Relaxed structures from a DFT study of a free-standing (001) film of 6 cation layers cut from polar orthorhombic (Pca21) Hf0.5Zr0.5O2; polar axis c, Hf and Zr in alternate planes, with 2 HCl taken up on each face per 26 Å² cell, faces named by its polarization as cut

They can include metastable forms, forms that only their symmetry keeps from distorting, and reference structures, such as a clean host or a free molecule. Many lattices were held, and may come from another functional. Learned potentials proposed many of the starting structures, and made any amorphous part.

A film (4 Cl, 4 H, 6 Hf, 24 O and 6 Zr atoms), relaxed in r2SCAN+rVV10:
44
Lattice="5.0381 0 0 -0.0016 5.2489 0 0 0 31.1" pbc="T T F"
Cl 4.264 2.8 7.006
Cl 1.758 4.771 7.078
H 4.19 0.205 7.662
H 1.628 2.172 7.674
O 4.349 0.392 8.598
O 1.798 1.981 8.609
Zr 3.855 2.351 9.336
Hf 1.326 0.05 9.37
O 2.615 3.812 10.291
O 0.096 3.851 10.299
O 0.096 1.214 10.73
O 2.62 1.161 10.729
Zr 1.356 2.678 11.678
Hf 3.867 4.963 11.668
O 4.512 3.189 12.635
O 2.018 4.463 12.658
O 4.531 0.557 13.396
O 1.985 1.83 13.424
Hf 1.336 0.054 14.384
Zr 3.862 2.339 14.373
O 2.595 3.756 15.345
O 0.078 3.907 15.341
O 2.597 1.108 15.759
O 0.077 1.259 15.755
Zr 1.343 2.676 16.727
Hf 3.853 4.96 16.715
O 4.504 3.185 17.676
O 2.011 4.457 17.704
O 4.538 0.552 18.442
O 1.993 1.826 18.466
Hf 1.349 0.051 19.432
Zr 3.875 2.336 19.422
O 2.614 3.799 20.37
O 0.101 3.852 20.371
O 0.096 1.201 20.809
O 2.616 1.162 20.801
Hf 3.844 4.963 21.729
Zr 1.336 2.662 21.765
O 4.317 3.032 22.491
O 1.829 4.621 22.503
H 4.147 2.84 23.425
H 1.671 4.808 23.439
Cl 4.279 0.241 24.022
Cl 1.746 2.212 24.094

A film (4 Cl, 4 H, 6 Hf, 24 O and 6 Zr atoms), relaxed in r2SCAN+rVV10:
44
Lattice="5.0381 0 0 -0.0016 5.2489 0 0 0 31.1" pbc="T T F"
Cl 4.29 2.822 7
Cl 1.783 4.794 7.073
H 4.213 0.227 7.656
H 1.65 2.197 7.67
O 4.373 0.415 8.593
O 1.821 2.004 8.604
Zr 3.877 2.374 9.329
Hf 1.349 0.073 9.365
O 2.639 3.835 10.286
O 0.12 3.874 10.293
O 0.12 1.237 10.725
O 2.645 1.184 10.723
Zr 1.382 2.702 11.671
Hf 3.891 4.988 11.663
O 4.539 3.214 12.628
O 2.043 4.486 12.655
O 4.554 0.581 13.39
O 2.008 1.853 13.414
Hf 1.354 0.078 14.378
Zr 3.881 2.37 14.362
O 2.616 3.774 15.341
O 0.098 3.938 15.349
O 2.617 1.131 15.746
O 0.096 1.303 15.742
Zr 1.374 2.703 16.721
Hf 3.878 5.008 16.716
O 4.6 3.247 17.724
O 2.061 4.467 17.71
O 4.568 0.567 18.413
O 2.064 1.826 18.444
Hf 1.354 0.087 19.426
Zr 3.839 2.465 19.407
O 2.616 3.89 20.36
O 0.114 1.435 20.594
O 0.164 3.974 20.672
O 2.648 1.153 20.841
Zr 1.391 2.612 21.822
Hf 3.957 5.183 21.855
O 3.32 3.286 22.57
O 0.707 0.695 22.677
H 3.491 3.099 23.506
H 0.892 0.528 23.612
Cl 3.257 0.607 24.1
Cl 0.799 3.289 24.095

A film (4 Cl, 4 H, 6 Hf, 24 O and 6 Zr atoms), relaxed in r2SCAN+rVV10:
44
Lattice="5.0381 0 0 -0.0016 5.2489 0 0 0 31.5" pbc="T T F"
Cl 3.476 3.751 6.99
Cl 1.631 1.131 7.059
H 4.062 1.085 7.65
H 1 3.741 7.659
O 4.272 1.258 8.58
O 0.794 3.902 8.592
Zr 3.928 3.308 9.319
Hf 1.093 0.679 9.357
O 2.447 2.013 10.263
O 2.585 4.66 10.268
O 0.017 2.071 10.731
O 5.007 4.711 10.739
Hf 3.593 0.769 11.647
Zr 1.439 3.391 11.65
O 2.964 2.505 12.69
O 2.1 5.133 12.714
O 4.623 0.709 13.408
O 0.446 3.335 13.443
Zr 3.966 2.458 14.478
Hf 1.061 5.082 14.481
O 2.493 1.088 15.394
O 2.539 3.746 15.404
O 0.014 1.222 15.871
O 5.011 3.876 15.889
Zr 1.438 2.501 16.799
Hf 3.59 5.129 16.807
O 2.798 1.479 17.898
O 2.308 4.07 17.964
O 4.804 0.053 18.503
O 0.289 2.63 18.471
Zr 3.904 1.616 19.619
Hf 1.067 4.25 19.596
O 2.606 0.143 20.355
O 4.804 3.097 20.814
O 2.321 2.913 20.941
O 0.039 0.512 21.125
Hf 3.538 4.369 21.897
Zr 1.021 1.979 22.315
O 2.728 0.82 22.81
O 0.21 3.775 22.995
H 3.003 0.95 23.733
H 0.375 4.085 23.898
Cl 2.689 3.397 24.072
Cl 0.221 1.095 24.51

A film (4 Cl, 4 H, 6 Hf, 24 O and 6 Zr atoms), relaxed in r2SCAN+rVV10:
44
Lattice="5.0381 0 0 -0.0016 5.2489 0 0 0 31.5" pbc="T T F"
Cl 3.458 3.762 7.016
Cl 1.614 1.142 7.088
H 4.044 1.096 7.676
H 0.981 3.753 7.685
O 4.255 1.269 8.606
O 0.776 3.914 8.618
Zr 3.909 3.318 9.344
Hf 1.075 0.69 9.385
O 2.431 2.023 10.291
O 2.568 4.671 10.297
O 0.001 2.082 10.757
O 4.991 4.722 10.766
Hf 3.578 0.779 11.676
Zr 1.424 3.402 11.678
O 2.944 2.509 12.718
O 2.092 5.137 12.75
O 4.612 0.721 13.44
O 0.423 3.351 13.462
Zr 3.952 2.467 14.504
Hf 1.046 5.09 14.511
O 2.469 1.109 15.423
O 2.514 3.743 15.434
O 5.033 1.241 15.91
O 4.992 3.876 15.904
Zr 1.424 2.514 16.842
Hf 3.575 5.134 16.823
O 2.737 1.448 17.963
O 2.254 4.114 17.964
O 4.766 0.008 18.474
O 0.224 2.693 18.55
Zr 3.945 1.624 19.623
Hf 1.105 4.235 19.655
O 2.371 2.732 20.383
O 0.191 0.445 20.845
O 2.663 0.227 20.961
O 4.962 3.156 21.157
Zr 1.46 1.723 21.954
Hf 3.981 4.586 22.32
O 2.325 3.429 22.841
O 4.738 1.132 23.007
H 2.064 3.554 23.769
H 4.569 1.439 23.91
Cl 2.28 0.751 24.144
Cl 4.81 3.708 24.484
